Relaxed point defects in SrInLaO4 (Pnma)

Each is one defect in a periodic cell, named by the atoms that it adds and removes. Nearby atoms may have rearranged, and its site needn't be the most stable one. Unless it was free, the lattice is the bulk crystal's, which may come from another functional.

O in place of one La atom (In12La11O49Sr12, charge -3), loosely relaxed in r2SCAN:
84
Lattice="9.7999 0 0 0 10.3939 0 0 0 12.2183" pbc="T T T"
O 3.588 2.645 0.032
O 3.586 9.474 0.021
O 6.2 0.868 0.224
O 6.212 4.357 0.165
O 6.212 7.775 0.163
O 9.204 0.861 0.966
O 9.179 4.331 1.031
O 9.18 7.787 1.025
La 1.122 2.58 1.282
La 1.068 6.06 1.337
La 1.111 9.542 1.261
In 4.354 0.868 1.445
In 4.336 4.339 1.422
In 4.338 7.793 1.421
Sr 7.503 2.584 1.875
Sr 7.446 6.064 1.886
Sr 7.502 9.537 1.881
O 2.393 0.853 2.344
O 2.387 4.327 2.378
O 2.382 7.79 2.368
O 5.062 2.63 2.508
O 4.997 6.066 2.548
O 5.06 9.506 2.507
O 0.089 2.593 3.537
O 0.046 9.504 3.527
O 0.072 6.06 3.586
O 7.308 0.86 3.79
O 7.293 4.359 3.798
O 7.266 7.787 3.806
Sr 2.543 6.033 4.326
Sr 2.509 2.546 4.411
Sr 2.423 9.456 4.375
O 4.192 0.738 4.552
In 9.208 0.859 4.744
In 9.24 4.318 4.74
La 5.965 2.603 4.843
In 9.213 7.783 4.75
La 5.928 6.063 4.884
La 5.957 9.521 4.857
O 4.249 4.345 5.07
O 4.23 7.797 5.081
O 1.177 0.836 5.924
O 4.386 1.24 5.958
O 1.293 4.346 5.967
O 1.277 7.752 5.97
O 8.568 2.666 6.114
O 8.541 9.436 6.132
O 8.521 6.059 6.199
O 5.825 2.954 7.137
O 5.725 9.257 7.106
O 5.552 6.077 7.183
In 0.536 2.577 7.419
In 0.62 6.054 7.448
In 0.527 9.531 7.424
La 3.903 4.129 7.457
La 3.881 7.926 7.466
Sr 7.365 4.439 7.969
Sr 7.319 7.762 7.963
Sr 6.486 0.893 8.158
O 2.374 2.725 8.439
O 2.547 6.045 8.392
O 2.37 9.372 8.438
O 9.693 0.86 8.584
O 9.725 4.354 8.635
O 9.697 7.755 8.623
O 4.755 4.315 9.84
O 4.765 7.81 9.834
Sr 2.417 0.857 9.92
O 4.837 0.869 9.928
O 7.369 2.616 10.02
O 7.38 6.069 9.997
O 7.364 9.514 9.998
Sr 2.308 4.328 10.329
Sr 2.319 7.781 10.349
La 8.819 0.865 10.789
La 8.745 4.328 10.935
In 5.426 6.062 10.928
La 8.743 7.796 10.929
In 5.439 2.62 11.022
In 5.444 9.511 11.02
O 0.644 2.619 11.179
O 0.642 6.061 11.221
O 0.651 9.5 11.167
O 3.581 6.064 12.208

O in place of one La atom (In12La11O49Sr12, charge -5), loosely relaxed in r2SCAN:
84
Lattice="9.7999 0 0 0 10.3939 0 0 0 12.2183" pbc="T T T"
O 3.546 2.913 0.047
O 3.563 9.203 0.026
O 6.276 7.698 0.1
O 6.263 4.367 0.177
O 6.02 0.859 0.416
O 9.296 0.841 0.949
O 9.173 4.347 1.1
O 9.187 7.743 1.08
La 1.195 9.484 1.241
La 1.18 2.601 1.268
La 1.071 6.047 1.325
In 4.338 4.355 1.417
In 4.346 7.703 1.373
Sr 7.453 6.038 1.904
Sr 7.599 9.519 1.87
In 4.497 0.782 1.954
Sr 7.522 2.582 1.966
O 2.409 0.819 2.29
O 2.375 4.365 2.41
O 2.388 7.76 2.42
O 5.025 6.042 2.532
O 5.232 9.262 2.455
O 5.06 2.726 2.586
O 0.053 2.558 3.533
O 0.04 6.02 3.589
O 0.049 9.499 3.554
O 7.278 0.844 3.806
O 7.305 7.756 3.766
O 7.251 4.27 3.867
O 4.368 0.624 4.265
Sr 2.459 2.556 4.336
Sr 2.514 6.046 4.328
Sr 2.443 9.491 4.394
In 9.2 7.75 4.738
In 9.173 0.85 4.757
In 9.198 4.28 4.751
La 5.95 9.47 4.842
La 5.981 6.027 4.873
La 5.697 2.49 4.988
O 4.286 4.541 5.059
O 4.213 7.79 5.108
O 1.151 0.705 5.946
O 1.227 4.364 5.984
O 1.221 7.724 5.965
O 8.609 2.604 6.131
O 8.401 9.391 6.148
O 3.673 2.242 6.222
O 8.47 6.037 6.185
O 5.595 6.157 7.19
O 5.446 9.603 7.161
O 5.911 2.827 7.29
In 0.527 2.612 7.437
La 3.862 4.121 7.436
La 3.835 7.755 7.428
In 0.433 9.465 7.387
In 0.527 6.044 7.471
Sr 7.299 4.515 7.986
Sr 3.539 0.819 8.056
Sr 7.137 7.917 8.067
Sr 6.964 0.942 8.241
O 2.298 9.249 8.315
O 9.506 0.831 8.417
O 2.462 6.038 8.392
O 2.259 2.755 8.566
O 9.619 4.349 8.639
O 9.543 7.759 8.583
O 4.812 4.299 9.832
O 4.82 7.845 9.762
O 4.969 0.881 9.949
O 7.348 6.088 9.939
O 7.416 9.579 10.136
O 7.45 2.508 10.225
Sr 2.329 4.274 10.402
Sr 2.345 7.854 10.361
La 9.195 0.854 10.727
In 5.425 6.063 10.908
La 8.655 4.336 11.014
La 8.685 7.769 10.992
In 5.407 2.582 11.124
In 5.417 9.558 11.109
O 0.634 6.068 11.227
O 0.627 9.341 11.215
O 0.583 2.771 11.269
O 3.603 6.073 12.189

O in place of one La atom (In12La11O49Sr12, charge -2, atomic moments summing to 0.9 μB), loosely relaxed in r2SCAN:
84
Lattice="9.7999 0 0 0 10.3939 0 0 0 12.2183" pbc="T T T"
O 3.6 2.638 0.034
O 3.599 9.488 0.035
O 6.198 0.866 0.234
O 6.201 4.339 0.171
O 6.202 7.787 0.171
O 9.213 0.866 0.969
O 9.191 4.328 1.013
O 9.192 7.797 1.014
La 1.124 2.582 1.268
La 1.077 6.061 1.327
La 1.124 9.545 1.267
In 4.349 0.866 1.439
In 4.337 4.325 1.429
In 4.337 7.801 1.43
Sr 7.494 2.586 1.839
Sr 7.495 9.541 1.84
Sr 7.445 6.063 1.864
O 2.411 0.865 2.396
O 2.384 4.326 2.374
O 2.384 7.799 2.373
O 5.039 2.603 2.561
O 4.988 6.063 2.556
O 5.04 9.523 2.563
O 0.06 2.613 3.528
O 0.06 9.512 3.529
O 0.08 6.063 3.581
O 7.296 0.867 3.791
O 7.28 4.359 3.781
O 7.279 7.77 3.784
Sr 2.546 6.062 4.321
Sr 2.436 2.633 4.364
Sr 2.435 9.491 4.364
In 9.215 0.866 4.722
In 9.227 4.342 4.739
In 9.226 7.783 4.74
O 4.189 0.869 4.807
La 6.042 2.646 4.833
La 6.039 9.482 4.837
La 5.906 6.062 4.88
O 4.247 4.296 5.077
O 4.247 7.828 5.078
O 1.164 0.868 5.919
O 1.279 4.36 5.961
O 1.277 7.767 5.961
O 8.526 2.69 6.105
O 8.525 9.438 6.106
O 4.527 0.874 6.185
O 8.494 6.062 6.188
O 5.739 2.857 7.107
O 5.738 9.262 7.106
O 5.539 6.061 7.167
In 0.508 2.585 7.413
In 0.604 6.062 7.433
In 0.508 9.539 7.414
La 3.867 4.185 7.456
La 3.866 7.933 7.458
Sr 7.3 4.397 7.985
Sr 7.303 7.727 7.983
Sr 6.654 0.863 8.164
O 2.36 2.726 8.41
O 2.531 6.059 8.381
O 2.361 9.398 8.408
O 9.599 0.865 8.54
O 9.682 4.364 8.609
O 9.684 7.76 8.609
O 4.765 4.31 9.821
O 4.763 7.813 9.823
Sr 2.452 0.864 9.909
O 4.876 0.866 9.899
O 7.378 2.617 10.01
O 7.37 6.062 9.997
O 7.377 9.507 10.008
Sr 2.319 4.339 10.346
Sr 2.318 7.783 10.342
La 8.835 0.862 10.804
La 8.752 4.331 10.924
In 5.419 6.062 10.929
La 8.749 7.796 10.924
In 5.449 2.611 11.012
In 5.447 9.513 11.011
O 0.667 2.608 11.16
O 0.647 6.063 11.208
O 0.669 9.514 11.16
O 3.587 6.062 12.207

O in place of one La atom (In12La11O49Sr12, charge -4, atomic moments summing to 0.9 μB), loosely relaxed in r2SCAN:
84
Lattice="9.7999 0 0 0 10.3939 0 0 0 12.2183" pbc="T T T"
O 3.646 2.702 0.1
O 3.646 9.404 0.076
O 6.239 4.351 0.191
O 6.247 7.771 0.168
O 6.141 0.859 0.306
O 9.237 0.845 0.968
O 9.16 4.34 1.091
O 9.156 7.757 1.088
La 1.099 2.591 1.297
La 1.076 6.057 1.321
La 1.098 9.507 1.316
In 4.352 4.335 1.439
In 4.356 7.789 1.437
In 4.323 0.847 1.466
Sr 7.469 2.556 1.928
Sr 7.458 6.04 1.912
Sr 7.473 9.54 1.874
O 2.372 0.829 2.349
O 2.38 4.362 2.366
O 2.385 7.77 2.4
O 5.019 6.065 2.54
O 4.981 2.613 2.602
O 5.041 9.492 2.579
O 0.028 2.564 3.536
O 0.032 6.022 3.58
O 0.027 9.502 3.571
O 7.257 0.859 3.842
O 7.246 4.275 3.832
O 7.278 7.777 3.761
Sr 2.468 2.581 4.246
Sr 2.517 6.052 4.323
Sr 2.47 9.487 4.369
In 9.196 7.749 4.736
O 4.262 0.674 4.819
In 9.175 0.85 4.766
In 9.197 4.286 4.751
La 5.782 2.556 4.935
La 5.986 6.042 4.873
La 5.971 9.481 4.894
O 4.286 4.54 5.066
O 4.238 7.777 5.12
O 1.148 0.719 5.956
O 1.241 4.35 5.967
O 1.228 7.714 5.96
O 3.654 2.207 6.144
O 8.574 2.608 6.142
O 8.47 6.028 6.183
O 8.4 9.383 6.157
O 5.587 6.106 7.203
O 5.506 9.517 7.202
O 5.871 2.813 7.264
In 0.551 2.587 7.413
La 3.881 4.135 7.44
In 0.456 9.456 7.39
In 0.558 6.031 7.466
La 3.839 7.747 7.451
Sr 3.586 0.77 7.998
Sr 7.322 4.464 7.995
Sr 7.174 7.866 8.069
Sr 7.023 0.922 8.181
O 2.317 9.24 8.338
O 9.537 0.826 8.426
O 2.499 6.005 8.401
O 2.323 2.736 8.508
O 9.666 4.332 8.634
O 9.579 7.74 8.587
O 4.793 4.295 9.844
O 4.816 7.835 9.803
O 5.029 0.876 9.866
O 7.336 6.075 9.976
O 7.473 2.544 10.139
O 7.452 9.549 10.084
Sr 2.329 4.233 10.374
Sr 2.351 7.883 10.386
La 9.171 0.855 10.723
In 5.411 6.061 10.937
In 5.465 2.581 11.032
La 8.682 4.334 10.995
La 8.7 7.764 10.989
In 5.473 9.557 11.032
O 0.646 6.064 11.229
O 0.594 2.753 11.28
O 0.62 9.347 11.261
O 3.608 6.081 12.215

O in place of one In atom (In11La12O49Sr12, charge +1), loosely relaxed in r2SCAN:
84
Lattice="9.7999 0 0 0 10.3939 0 0 0 12.2183" pbc="T T T"
O 6.199 4.333 0.104
O 6.177 7.845 0.179
O 9.189 4.277 1.023
O 9.183 7.848 1.027
O 9.259 0.849 1.059
In 4.225 7.665 1.16
La 1.065 2.611 1.273
In 4.286 4.3 1.282
La 1.023 6.048 1.315
La 1.082 9.487 1.263
Sr 7.351 2.566 1.769
Sr 7.42 6.067 1.809
Sr 7.437 9.593 1.796
O 4.126 0.652 1.999
O 2.372 4.336 2.321
O 2.427 7.796 2.331
O 2.775 0.766 2.432
O 4.956 6.076 2.45
O 4.686 9.924 2.555
O 4.959 2.777 2.702
O 0.208 2.561 3.59
O 0.094 6.076 3.578
O 0.155 9.545 3.582
O 7.256 7.855 3.734
O 7.296 0.855 3.763
O 7.325 4.326 3.758
Sr 2.623 2.659 4.302
Sr 2.567 6.072 4.252
Sr 2.505 9.468 4.428
In 9.262 0.872 4.729
In 9.267 4.319 4.714
In 9.225 7.8 4.721
La 5.97 6.069 4.768
La 6.04 2.601 4.855
La 6.048 9.548 4.935
O 4.288 0.836 5.124
O 4.288 4.352 5.104
O 4.319 7.841 5.082
O 1.294 0.851 6.017
O 1.298 4.328 5.979
O 1.282 7.796 5.989
O 8.495 2.598 6.137
O 8.49 6.078 6.143
O 8.472 9.524 6.146
O 5.546 2.593 7.14
O 5.552 6.064 7.099
O 5.57 9.541 7.17
In 0.542 2.592 7.438
La 3.857 4.328 7.43
In 0.547 6.062 7.404
La 3.877 7.791 7.448
La 3.832 0.877 7.459
In 0.535 9.532 7.457
Sr 7.226 0.876 8.019
Sr 7.234 4.33 7.96
Sr 7.247 7.78 7.982
O 2.486 2.59 8.402
O 2.497 6.061 8.355
O 2.494 9.525 8.391
O 9.658 0.867 8.571
O 9.685 4.335 8.566
O 9.694 7.786 8.588
O 4.83 4.301 9.668
O 4.835 7.77 9.699
O 4.77 0.845 9.752
O 7.384 2.622 9.888
O 7.397 6.06 9.919
O 7.386 9.491 9.896
Sr 2.337 4.326 10.338
Sr 2.309 7.776 10.306
Sr 2.381 0.859 10.446
In 5.444 6.018 10.808
La 8.715 0.861 10.921
In 5.446 2.559 10.932
La 8.748 4.31 10.878
La 8.74 7.802 10.892
In 5.444 9.532 10.936
O 0.624 2.593 11.197
O 0.608 6.062 11.21
O 0.627 9.516 11.19
O 3.52 2.827 12.014
O 3.499 9.225 12.02
O 3.577 6.011 12.057
O 6.478 0.864 12.153

O in place of one In atom (In11La12O49Sr12, charge -1), loosely relaxed in r2SCAN:
84
Lattice="9.7999 0 0 0 10.3939 0 0 0 12.2183" pbc="T T T"
O 6.238 4.37 0.072
O 6.191 7.84 0.128
O 9.185 4.251 1.028
O 9.139 7.819 1.027
O 9.25 0.841 1.062
In 4.222 7.76 1.2
La 1.086 2.574 1.285
In 4.309 4.334 1.304
La 1.014 6.031 1.313
La 1.071 9.475 1.284
Sr 7.285 2.567 1.732
Sr 7.415 6.062 1.824
Sr 7.385 9.593 1.781
O 4.151 0.456 2.089
O 2.355 4.339 2.307
O 2.346 7.75 2.311
O 2.711 0.654 2.42
O 4.962 6.152 2.451
O 4.636 9.564 2.595
O 5.061 2.989 2.724
O 0.255 2.55 3.609
O 0.103 6.079 3.596
O 0.141 9.534 3.6
O 7.308 0.859 3.749
O 7.261 7.854 3.746
O 7.384 4.378 3.801
Sr 2.726 2.622 4.185
Sr 2.551 6.074 4.257
Sr 2.516 9.471 4.392
In 9.268 0.871 4.732
In 9.297 4.309 4.723
In 9.215 7.801 4.737
La 6.007 2.636 4.759
La 5.944 6.072 4.759
La 5.995 9.571 4.879
O 4.294 0.85 5.131
O 4.248 4.409 5.144
O 4.293 7.828 5.109
O 1.305 0.832 6.033
O 1.297 4.339 6.002
O 1.281 7.8 6
O 8.522 2.589 6.146
O 8.501 6.101 6.18
O 8.476 9.53 6.166
O 5.542 2.608 7.121
O 5.568 6.081 7.106
O 5.557 9.543 7.155
La 3.825 0.887 7.446
In 0.555 2.59 7.44
La 3.855 4.33 7.433
In 0.547 6.065 7.422
La 3.88 7.791 7.456
In 0.541 9.539 7.464
Sr 7.235 4.338 7.948
Sr 7.227 0.888 7.983
Sr 7.256 7.796 7.96
O 2.482 2.594 8.424
O 2.491 6.066 8.377
O 2.497 9.529 8.411
O 9.651 0.872 8.576
O 9.681 4.332 8.579
O 9.7 7.795 8.598
O 4.776 0.864 9.738
O 4.84 4.329 9.67
O 4.847 7.779 9.681
O 7.385 2.626 9.87
O 7.409 6.062 9.899
O 7.388 9.501 9.869
Sr 2.307 7.771 10.318
Sr 2.349 4.327 10.361
Sr 2.411 0.847 10.483
In 5.453 6.045 10.828
La 8.713 0.86 10.92
In 5.443 2.575 10.922
La 8.737 4.305 10.891
La 8.717 7.806 10.897
In 5.445 9.549 10.922
O 0.63 2.588 11.207
O 0.595 6.057 11.201
O 0.607 9.508 11.19
O 3.487 9.236 11.948
O 3.53 2.852 11.999
O 6.498 0.86 12.128
O 3.587 6.039 12.069

O in place of one In atom (In11La12O49Sr12, charge -3), loosely relaxed in r2SCAN:
84
Lattice="9.7999 0 0 0 10.3939 0 0 0 12.2183" pbc="T T T"
O 6.297 4.358 0.049
O 6.293 7.759 0.047
O 9.113 4.354 1.04
O 9.103 7.756 1.038
O 9.125 0.871 1.069
O 2.568 0.83 1.188
In 4.315 4.303 1.287
La 1.061 6.055 1.298
In 4.304 7.81 1.281
La 0.946 2.619 1.404
La 0.903 9.496 1.425
Sr 7.26 2.565 1.735
Sr 7.197 9.601 1.696
Sr 7.437 6.07 1.851
O 2.364 4.346 2.314
O 2.356 7.771 2.309
O 4.976 6.06 2.437
O 2.138 0.861 2.578
O 5.038 2.892 2.682
O 5.02 9.221 2.687
O 0.127 6.058 3.625
O 0.145 2.603 3.711
O 0.153 9.508 3.733
O 7.322 0.858 3.784
O 7.349 4.346 3.836
O 7.343 7.759 3.847
Sr 2.619 2.637 4.273
Sr 2.537 6.057 4.264
Sr 2.635 9.475 4.264
La 5.945 2.588 4.746
La 5.917 6.048 4.727
La 5.957 9.515 4.749
In 9.256 0.861 4.795
In 9.255 4.334 4.792
In 9.252 7.776 4.8
O 4.239 0.859 5.129
O 4.224 4.371 5.135
O 4.233 7.736 5.136
O 1.308 4.333 6.031
O 1.311 7.774 6.034
O 1.319 0.862 6.056
O 8.508 2.587 6.227
O 8.548 6.056 6.233
O 8.504 9.521 6.234
O 5.53 2.592 7.121
O 5.599 6.052 7.071
O 5.531 9.517 7.121
La 3.886 4.328 7.444
La 3.885 7.783 7.442
La 3.792 0.856 7.491
In 0.572 2.583 7.48
In 0.584 6.053 7.472
In 0.571 9.527 7.479
Sr 7.226 0.857 7.934
Sr 7.262 4.324 7.937
Sr 7.264 7.781 7.935
O 2.509 2.621 8.422
O 2.516 6.054 8.424
O 2.507 9.489 8.426
O 9.643 0.858 8.557
O 9.718 4.324 8.613
O 9.722 7.784 8.615
O 4.933 4.359 9.615
O 4.939 7.743 9.605
O 4.821 0.86 9.703
O 7.446 2.618 9.824
O 7.446 9.493 9.819
O 7.457 6.054 9.871
Sr 2.364 4.316 10.353
Sr 2.356 7.791 10.353
In 5.491 6.053 10.843
In 5.529 9.508 10.835
Sr 2.637 0.849 10.911
La 8.8 0.859 10.882
In 5.53 2.595 10.853
La 8.742 4.318 10.911
La 8.74 7.795 10.909
O 0.64 2.614 11.231
O 0.635 6.055 11.197
O 0.632 9.496 11.239
O 3.681 2.952 11.884
O 3.692 9.152 11.868
O 6.516 0.858 12.052
O 3.623 6.052 12.072

O in place of one In atom (In11La12O49Sr12, charge -5), loosely relaxed in r2SCAN:
84
Lattice="9.7999 0 0 0 10.3939 0 0 0 12.2183" pbc="T T T"
O 6.334 4.362 0.058
O 6.327 7.742 0.054
O 2.171 0.842 0.478
O 9.131 4.386 1.039
O 9.124 7.741 1.039
O 9.09 0.865 1.092
La 1.17 2.531 1.326
In 4.372 4.315 1.31
In 4.356 7.8 1.301
La 1.125 9.576 1.343
La 1.03 6.052 1.353
Sr 7.353 9.553 1.75
Sr 7.431 2.614 1.807
Sr 7.449 6.073 1.863
O 2.431 7.734 2.346
O 2.441 4.38 2.357
O 5.024 6.061 2.461
O 5.123 2.886 2.684
O 5.095 9.23 2.69
O 1.679 0.868 3.065
O 0.028 2.813 3.635
O 0.121 6.057 3.684
O 0.062 9.3 3.665
O 7.437 0.856 3.81
O 7.305 4.388 3.866
O 7.306 7.728 3.868
In 9.565 0.861 4.346
Sr 2.574 2.662 4.316
Sr 2.544 6.062 4.282
Sr 2.6 9.461 4.289
La 5.985 2.585 4.754
La 5.907 6.053 4.774
La 6.002 9.522 4.758
In 9.206 4.371 4.869
In 9.208 7.74 4.87
O 4.258 0.861 5.116
O 4.254 4.361 5.153
O 4.259 7.751 5.155
O 1.222 0.863 6.053
O 1.332 4.351 6.061
O 1.337 7.754 6.068
O 8.463 2.765 6.325
O 8.528 6.053 6.269
O 8.46 9.341 6.329
O 5.529 2.574 7.128
O 5.58 6.051 7.114
O 5.529 9.535 7.128
La 3.843 0.859 7.435
La 3.889 4.323 7.446
La 3.885 7.785 7.443
In 0.526 2.592 7.469
In 0.591 6.054 7.497
In 0.526 9.515 7.467
Sr 7.283 0.856 7.909
Sr 7.247 4.32 7.978
Sr 7.246 7.782 7.979
O 2.494 2.604 8.385
O 2.537 6.052 8.436
O 2.493 9.505 8.387
O 9.678 0.856 8.594
O 9.73 4.349 8.632
O 9.732 7.758 8.634
O 4.923 4.348 9.616
O 4.928 7.752 9.606
O 4.798 0.861 9.697
O 7.427 2.598 9.848
O 7.425 9.509 9.841
O 7.44 6.05 9.862
Sr 2.363 4.337 10.368
Sr 2.357 7.766 10.367
Sr 2.401 0.849 10.478
In 5.497 6.05 10.849
In 5.509 2.566 10.906
La 8.738 4.327 10.948
La 8.734 7.782 10.946
In 5.505 9.536 10.883
La 8.781 0.859 10.951
O 0.582 2.683 11.122
O 0.574 9.424 11.124
O 0.672 6.054 11.225
O 3.699 3.04 11.922
O 3.705 9.066 11.902
O 6.5 0.844 12.066
O 3.665 6.054 12.074

O in place of one In atom (In11La12O49Sr12, charge -2, atomic moments summing to 0.9 μB), loosely relaxed in r2SCAN:
84
Lattice="9.7999 0 0 0 10.3939 0 0 0 12.2183" pbc="T T T"
O 6.247 4.334 0.069
O 6.247 7.774 0.069
O 9.118 4.325 1.04
O 9.117 7.787 1.04
O 2.846 0.857 1.09
O 9.159 0.86 1.058
La 0.946 2.624 1.344
In 4.317 4.317 1.329
La 1.06 6.057 1.303
In 4.317 7.792 1.328
La 0.944 9.488 1.345
Sr 7.233 2.54 1.735
Sr 7.231 9.574 1.731
Sr 7.447 6.056 1.872
O 2.354 4.334 2.312
O 2.355 7.778 2.312
O 2.371 0.859 2.424
O 4.988 6.055 2.484
O 5.018 2.886 2.713
O 5.02 9.223 2.713
O 0.141 6.056 3.615
O 0.212 2.578 3.673
O 0.213 9.533 3.673
O 7.344 0.859 3.781
O 7.368 4.345 3.832
O 7.367 7.767 3.833
Sr 2.685 2.647 4.232
Sr 2.683 9.465 4.232
Sr 2.554 6.055 4.284
In 9.29 0.858 4.773
La 5.985 2.598 4.765
In 9.285 4.319 4.77
La 5.944 6.056 4.77
In 9.284 7.793 4.771
La 5.986 9.515 4.767
O 4.271 0.859 5.115
O 4.251 4.375 5.157
O 4.25 7.736 5.155
O 1.319 4.331 6.034
O 1.318 7.78 6.034
O 1.334 0.861 6.065
O 8.527 2.587 6.205
O 8.541 6.054 6.222
O 8.526 9.522 6.205
O 5.543 2.59 7.134
O 5.584 6.055 7.122
O 5.541 9.52 7.135
La 3.809 0.859 7.446
In 0.578 2.58 7.474
La 3.878 4.317 7.456
In 0.575 6.055 7.46
La 3.877 7.792 7.454
In 0.576 9.531 7.473
Sr 7.238 0.858 7.935
Sr 7.273 4.324 7.931
Sr 7.271 7.787 7.931
O 2.508 6.055 8.42
O 2.503 2.59 8.456
O 2.502 9.521 8.455
O 9.656 0.859 8.583
O 9.715 4.324 8.619
O 9.714 7.787 8.618
O 4.779 0.858 9.728
O 4.845 4.339 9.687
O 4.844 7.771 9.686
O 7.406 2.621 9.837
O 7.406 9.489 9.837
O 7.409 6.055 9.882
Sr 2.316 4.332 10.346
Sr 2.318 7.778 10.348
Sr 2.463 0.858 10.629
La 8.731 0.859 10.89
In 5.481 2.576 10.878
La 8.709 4.321 10.913
In 5.454 6.055 10.862
La 8.709 7.789 10.912
In 5.481 9.532 10.877
O 0.603 2.609 11.214
O 0.606 6.056 11.204
O 0.604 9.502 11.214
O 3.586 2.915 11.941
O 3.588 9.195 11.941
O 6.487 0.857 12.073
O 3.602 6.055 12.122

O in place of one In atom (In11La12O49Sr12, charge -4, atomic moments summing to 0.9 μB), loosely relaxed in r2SCAN:
84
Lattice="9.7999 0 0 0 10.3939 0 0 0 12.2183" pbc="T T T"
O 6.33 4.384 0.082
O 6.255 7.825 0.076
O 2.512 0.671 0.388
O 9.207 4.312 1.025
O 9.121 7.732 1.035
O 9.167 0.848 1.061
La 1.326 2.446 1.25
La 1.049 6.006 1.346
La 1.093 9.517 1.341
In 4.397 4.334 1.364
In 4.351 7.789 1.367
Sr 7.479 2.596 1.815
Sr 7.342 9.547 1.773
Sr 7.478 6.045 1.884
O 2.433 4.343 2.359
O 2.412 7.731 2.362
O 5.041 6.061 2.5
O 5.137 2.872 2.695
O 5.073 9.243 2.717
O 1.734 0.857 2.955
O 0.079 2.8 3.594
O 0.076 9.312 3.637
O 0.117 6.053 3.658
O 7.451 0.855 3.793
O 7.323 4.386 3.848
O 7.31 7.734 3.845
In 9.571 0.868 4.32
Sr 2.589 2.651 4.306
Sr 2.54 6.061 4.299
Sr 2.637 9.475 4.265
La 6.006 2.59 4.753
In 9.222 4.358 4.839
La 5.933 6.056 4.806
In 9.214 7.739 4.845
La 6.02 9.523 4.775
O 4.279 0.862 5.122
O 4.266 4.367 5.161
O 4.273 7.75 5.169
O 1.222 0.863 6.007
O 1.328 4.355 6.051
O 1.327 7.753 6.051
O 8.464 2.76 6.302
O 8.52 6.054 6.258
O 8.451 9.342 6.311
O 5.54 2.579 7.144
O 5.543 9.543 7.149
O 5.576 6.066 7.154
La 3.876 0.865 7.429
In 0.526 2.598 7.431
La 3.887 4.327 7.45
In 0.524 9.509 7.421
In 0.579 6.052 7.489
La 3.883 7.794 7.452
Sr 7.316 0.868 7.89
Sr 7.246 4.324 7.993
Sr 7.259 7.793 7.981
O 2.485 2.602 8.361
O 2.527 6.06 8.43
O 2.479 9.513 8.359
O 9.702 0.856 8.59
O 9.727 4.339 8.638
O 9.733 7.764 8.637
O 4.877 4.357 9.662
O 4.844 7.808 9.694
O 4.715 0.881 9.762
O 7.397 9.517 9.848
O 7.39 2.604 9.868
O 7.411 6.055 9.896
Sr 2.243 0.83 10.305
Sr 2.297 7.767 10.344
Sr 2.349 4.34 10.35
In 5.447 2.585 10.944
La 8.744 4.307 10.948
In 5.469 6.072 10.874
La 8.709 7.783 10.947
In 5.47 9.583 10.909
La 8.714 0.855 10.951
O 0.618 2.619 11.141
O 0.542 9.438 11.141
O 0.653 6.046 11.217
O 3.634 3.114 12
O 3.569 9.158 11.968
O 6.477 0.861 12.095
O 3.651 6.139 12.119

Sr in place of one O atom (In12La12O47Sr13, charge +2), loosely relaxed in r2SCAN:
84
Lattice="9.7999 0 0 0 10.3939 0 0 0 12.2183" pbc="T T T"
O 6.261 4.27 0.037
O 6.273 0.877 0.066
O 6.167 7.798 0.06
O 9.086 7.766 0.931
O 9.168 0.878 1.084
O 9.15 4.245 1.097
In 4.369 0.82 1.215
La 1.004 2.575 1.225
In 4.386 4.343 1.199
La 1.019 6.084 1.328
In 4.375 7.767 1.324
La 1.055 9.475 1.266
Sr 7.45 9.455 1.838
Sr 7.423 2.551 1.893
Sr 7.459 6.049 1.864
O 2.409 0.842 2.142
O 2.418 4.338 2.076
O 2.452 7.765 2.246
O 5.018 2.567 2.435
O 5.026 5.994 2.446
O 4.989 9.547 2.483
O 0.062 9.276 3.446
O 0.042 6.015 3.552
Sr 2.972 2.67 3.715
O 7.226 7.739 3.734
O 7.349 0.829 3.842
O 0.367 2.572 3.863
O 7.327 4.196 3.909
Sr 2.595 9.448 4.136
Sr 2.549 6.054 4.223
In 9.267 0.483 4.701
In 9.273 4.365 4.819
La 5.944 6.006 4.777
In 9.176 7.67 4.756
La 5.948 9.457 4.783
La 5.984 2.527 4.859
O 4.267 7.77 5.024
O 4.306 4.261 5.072
O 3.929 0.956 5.216
O 1.315 7.763 5.949
O 1.418 4.669 5.973
Sr 1.333 2.307 6.139
O 8.22 9.222 6.11
O 8.481 6.009 6.184
O 8.828 2.758 6.701
O 5.659 2.584 7.13
O 5.474 6.052 7.095
O 5.502 9.534 7.103
La 3.761 7.802 7.344
In 0.535 9.465 7.318
La 3.86 4.352 7.43
In 0.597 6.1 7.426
La 4.043 0.863 7.6
Sr 7.384 0.799 7.86
Sr 7.259 4.4 7.944
Sr 7.181 7.775 7.932
O 2.301 2.59 8.405
O 2.506 9.585 8.353
O 2.541 6.058 8.453
O 9.72 7.818 8.546
In 0.126 2.683 8.722
O 9.682 0.657 8.758
O 9.646 4.672 8.874
O 4.759 7.82 9.635
O 4.827 4.301 9.675
O 4.847 0.873 9.781
O 7.549 2.598 9.827
O 7.336 6.097 9.904
O 7.366 9.501 9.869
Sr 2.35 7.801 10.342
Sr 2.327 0.8 10.399
Sr 2.378 4.407 10.437
In 5.5 2.611 10.836
In 5.421 6.114 10.784
La 8.795 7.783 10.816
In 5.461 9.465 10.843
La 8.576 0.784 11.026
O 0.545 2.603 10.998
La 8.572 4.417 11.06
O 0.617 9.541 11.212
O 0.642 6.057 11.266
O 3.652 6.053 12.043
O 3.626 2.592 12.061
O 3.622 9.521 12.063
